Relaxed structures: F-43m BN(110) on Cmc21 Ge2ON2(110)

6 cells of BN(110) on 2 of Ge2ON2(110), with [1-10] along [001]; the film is strained by +0.9% and +0.1% in the plane and +0.0% along its normal. The learned potential PET-MAD placed the film on the substrate, for up to three pairs of terminations. DFT then relaxed up to 6 Å on each side of the interface, with the rest of the substrate held and the rest of the film rigid, and the same atoms of each slab alone.

The interface (66 B, 32 Ge, 98 N and 16 O atoms), relaxed in r2SCAN+rVV10:
212
Lattice="5.1091 0 0 0 10.9336 0 0 0 46.08" pbc="T T F"
N 0.735 2.428 6.803
N 0.735 7.895 6.803
Ge 2.362 2.766 7.23
O 3.079 4.341 7.24
Ge 2.362 8.233 7.23
O 3.079 9.808 7.24
N 3.353 1.556 8.078
N 3.353 7.023 8.078
Ge 0.048 1.735 8.308
Ge 0.048 7.202 8.308
Ge 2.573 5.447 8.555
Ge 2.573 10.914 8.555
N 0.78 0.107 8.811
N 0.78 5.574 8.811
O 0.376 2.779 9.725
O 0.376 8.246 9.725
Ge 0.019 4.463 10.062
N 3.333 4.806 10.081
Ge 0.019 9.93 10.062
N 3.333 10.273 10.081
N 0.777 4.809 11.691
Ge 2.571 5.132 11.717
N 0.777 10.276 11.691
Ge 2.571 10.599 11.717
O 3.016 1.32 12.123
O 3.016 6.787 12.123
N 3.332 4.025 12.961
N 3.332 9.491 12.961
Ge 0.016 4.192 13.238
Ge 0.016 9.659 13.238
Ge 2.571 2.423 13.421
Ge 2.571 7.89 13.421
N 0.777 2.591 13.698
N 0.777 8.058 13.698
O 0.462 5.295 14.536
O 0.462 10.762 14.536
Ge 0.016 1.484 14.942
Ge 0.016 6.951 14.942
N 3.332 1.806 14.968
N 3.332 7.273 14.968
N 0.777 1.789 16.58
Ge 2.571 2.111 16.606
N 0.777 7.256 16.58
Ge 2.571 7.578 16.606
O 3.016 3.766 17.011
O 3.016 9.233 17.011
N 3.332 1.004 17.85
N 3.332 6.471 17.85
Ge 0.016 1.171 18.127
Ge 0.016 6.638 18.127
Ge 2.571 4.87 18.31
Ge 2.571 10.336 18.31
N 0.777 5.037 18.587
N 0.777 10.504 18.587
O 0.462 2.275 19.425
O 0.462 7.742 19.425
Ge 0.016 3.93 19.831
N 3.331 4.219 19.833
Ge 0.016 9.397 19.831
N 3.359 9.861 19.921
N 0.788 4.06 21.438
Ge 2.55 4.474 21.469
N 0.815 9.733 21.478
Ge 2.612 10.037 21.609
O 3.006 6.123 21.83
O 3.086 0.541 22.57
N 3.324 3.367 22.674
N 3.409 8.767 22.658
Ge 5.1 3.481 22.978
Ge 0.062 8.996 22.978
Ge 2.653 7.193 23.171
N 0.877 7.44 23.433
Ge 2.53 1.955 23.527
N 0.733 1.935 23.688
O 0.76 4.672 23.977
O 0.213 10.128 24.344
Ge 0.221 6.179 24.639
N 3.5 6.568 24.672
Ge 4.844 0.842 24.782
N 3.428 1.937 25.103
B 3.307 7.115 25.999
B 3.396 2.897 26.404
N 2.107 0.008 26.606
N 4.699 0.042 26.61
N 2.127 3.715 26.559
N 4.679 3.717 26.576
B 0.783 6.661 26.559
N 2.046 7.498 26.58
N 4.577 7.419 26.714
B 0.855 3.096 26.761
B 3.364 10.293 26.841
B 0.871 10.249 26.853
B 2.136 4.714 27.721
B 4.669 4.702 27.749
B 2.135 1.061 27.816
N 0.85 1.929 27.804
N 3.406 1.916 27.82
N 0.84 5.595 27.795
B 2.105 8.303 27.835
B 4.674 1.075 27.865
N 3.406 5.514 27.94
B 4.635 8.323 27.882
N 0.822 9.211 27.884
N 3.383 9.234 27.87
N 2.108 0.129 29.143
N 4.668 0.126 29.143
B 0.847 2.875 29.134
B 3.397 2.861 29.102
N 2.122 3.756 29.14
N 4.677 3.758 29.137
B 0.845 6.486 29.105
B 3.392 6.489 29.109
N 2.116 7.409 29.13
N 4.67 7.402 29.152
B 0.836 10.154 29.171
B 3.38 10.158 29.166
B 2.116 1.029 30.405
B 4.67 1.029 30.405
N 0.838 1.94 30.405
N 3.393 1.94 30.405
B 2.116 4.673 30.405
B 4.67 4.673 30.405
N 0.838 5.584 30.405
N 3.393 5.584 30.405
B 2.116 8.318 30.405
B 4.67 8.318 30.405
N 0.838 9.229 30.405
N 3.393 9.229 30.405
N 2.116 0.117 31.681
N 4.67 0.117 31.681
B 0.838 2.851 31.681
B 3.393 2.851 31.681
N 2.116 3.762 31.681
N 4.67 3.762 31.681
B 0.838 6.495 31.681
B 3.393 6.495 31.681
N 2.116 7.407 31.681
N 4.67 7.407 31.681
B 0.838 10.14 31.681
B 3.393 10.14 31.681
B 2.116 1.029 32.957
B 4.67 1.029 32.957
N 0.838 1.94 32.957
N 3.393 1.94 32.957
B 2.116 4.673 32.957
B 4.67 4.673 32.957
N 0.838 5.584 32.957
N 3.393 5.584 32.957
B 2.116 8.318 32.957
B 4.67 8.318 32.957
N 0.838 9.229 32.957
N 3.393 9.229 32.957
N 2.116 0.117 34.233
N 4.67 0.117 34.233
B 0.838 2.851 34.233
B 3.393 2.851 34.233
N 2.116 3.762 34.233
N 4.67 3.762 34.233
B 0.838 6.495 34.233
B 3.393 6.495 34.233
N 2.116 7.407 34.233
N 4.67 7.407 34.233
B 0.838 10.14 34.233
B 3.393 10.14 34.233
B 2.116 1.029 35.51
B 4.67 1.029 35.51
N 0.838 1.94 35.51
N 3.393 1.94 35.51
B 2.116 4.673 35.51
B 4.67 4.673 35.51
N 0.838 5.584 35.51
N 3.393 5.584 35.51
B 2.116 8.318 35.51
B 4.67 8.318 35.51
N 0.838 9.229 35.51
N 3.393 9.229 35.51
N 2.114 0.119 36.775
N 4.669 0.119 36.775
B 0.838 2.855 36.759
B 3.392 2.855 36.759
N 2.114 3.763 36.775
N 4.669 3.763 36.775
B 0.838 6.499 36.759
B 3.392 6.499 36.759
N 2.114 7.408 36.775
N 4.669 7.408 36.775
B 0.838 10.144 36.759
B 3.392 10.144 36.759
B 2.114 1.033 38.1
B 4.669 1.033 38.1
N 0.836 1.917 38.084
N 3.39 1.917 38.084
B 2.114 4.678 38.1
B 4.669 4.678 38.1
N 0.836 5.561 38.084
N 3.39 5.561 38.084
B 2.114 8.322 38.1
B 4.669 8.322 38.1
N 0.836 9.206 38.084
N 3.39 9.206 38.084
B 0.837 3.043 39.096
B 3.391 3.043 39.096
B 0.837 6.687 39.096
B 3.391 6.687 39.096
B 0.837 10.332 39.096
B 3.391 10.332 39.096
N 2.114 0.055 39.312
N 4.669 0.055 39.312
N 2.114 3.7 39.312
N 4.669 3.7 39.312
N 2.114 7.345 39.312
N 4.669 7.345 39.312

The strained slab of F-43m BN(110) alone (66 B and 66 N atoms), relaxed in r2SCAN+rVV10:
132
Lattice="5.1091 0 0 0 10.9336 0 0 0 25.92" pbc="T T F"
N 2.099 0.055 6.605
N 4.656 0.057 6.602
N 2.097 3.7 6.607
N 4.654 3.703 6.605
N 2.101 7.345 6.603
N 4.657 7.346 6.6
B 0.82 3.035 6.814
B 3.377 3.038 6.813
B 0.824 6.679 6.809
B 3.38 6.681 6.808
B 0.822 10.319 6.809
B 3.378 10.324 6.811
B 2.099 1.037 7.809
B 4.658 1.038 7.806
N 0.824 1.92 7.833
N 3.378 1.919 7.832
B 2.098 4.683 7.81
B 4.656 4.683 7.811
N 0.822 5.566 7.832
N 3.376 5.565 7.83
B 2.101 8.326 7.809
B 4.658 8.328 7.805
N 0.825 9.209 7.834
N 3.379 9.208 7.832
N 2.103 0.119 9.144
N 4.659 0.121 9.142
N 2.102 3.761 9.142
N 4.657 3.761 9.145
N 2.109 7.408 9.145
N 4.662 7.41 9.142
B 0.825 2.857 9.153
B 3.379 2.857 9.156
B 0.83 6.504 9.153
B 3.386 6.502 9.153
B 0.826 10.146 9.152
B 3.381 10.146 9.153
B 2.103 1.027 10.41
B 4.658 1.027 10.41
N 0.826 1.938 10.41
N 3.38 1.938 10.41
B 2.103 4.671 10.41
B 4.658 4.671 10.41
N 0.826 5.582 10.41
N 3.38 5.582 10.41
B 2.103 8.316 10.41
B 4.658 8.316 10.41
N 0.826 9.227 10.41
N 3.38 9.227 10.41
N 2.103 0.116 11.686
N 4.658 0.116 11.686
B 0.826 2.849 11.686
B 3.38 2.849 11.686
N 2.103 3.76 11.686
N 4.658 3.76 11.686
B 0.826 6.494 11.686
B 3.38 6.494 11.686
N 2.103 7.405 11.686
N 4.658 7.405 11.686
B 0.826 10.138 11.686
B 3.38 10.138 11.686
B 2.103 1.027 12.962
B 4.658 1.027 12.962
N 0.826 1.938 12.962
N 3.38 1.938 12.962
B 2.103 4.671 12.962
B 4.658 4.671 12.962
N 0.826 5.582 12.962
N 3.38 5.582 12.962
B 2.103 8.316 12.962
B 4.658 8.316 12.962
N 0.826 9.227 12.962
N 3.38 9.227 12.962
N 2.103 0.116 14.238
N 4.658 0.116 14.238
B 0.826 2.849 14.238
B 3.38 2.849 14.238
N 2.103 3.76 14.238
N 4.658 3.76 14.238
B 0.826 6.494 14.238
B 3.38 6.494 14.238
N 2.103 7.405 14.238
N 4.658 7.405 14.238
B 0.826 10.138 14.238
B 3.38 10.138 14.238
B 2.103 1.027 15.515
B 4.658 1.027 15.515
N 0.826 1.938 15.515
N 3.38 1.938 15.515
B 2.103 4.671 15.515
B 4.658 4.671 15.515
N 0.826 5.582 15.515
N 3.38 5.582 15.515
B 2.103 8.316 15.515
B 4.658 8.316 15.515
N 0.826 9.227 15.515
N 3.38 9.227 15.515
N 2.102 0.117 16.78
N 4.656 0.117 16.78
B 0.825 2.853 16.764
B 3.38 2.853 16.764
N 2.102 3.761 16.78
N 4.656 3.761 16.78
B 0.825 6.497 16.764
B 3.38 6.497 16.764
N 2.102 7.406 16.78
N 4.656 7.406 16.78
B 0.825 10.142 16.764
B 3.38 10.142 16.764
B 2.101 1.031 18.105
B 4.656 1.031 18.105
N 0.823 1.915 18.089
N 3.378 1.915 18.089
B 2.101 4.676 18.105
B 4.656 4.676 18.105
N 0.823 5.559 18.089
N 3.378 5.559 18.089
B 2.101 8.32 18.105
B 4.656 8.32 18.105
N 0.823 9.204 18.089
N 3.378 9.204 18.089
B 0.824 3.041 19.101
B 3.378 3.041 19.101
B 0.824 6.686 19.101
B 3.378 6.686 19.101
B 0.824 10.33 19.101
B 3.378 10.33 19.101
N 2.102 0.054 19.317
N 4.656 0.054 19.317
N 2.102 3.698 19.317
N 4.656 3.698 19.317
N 2.102 7.343 19.317
N 4.656 7.343 19.317
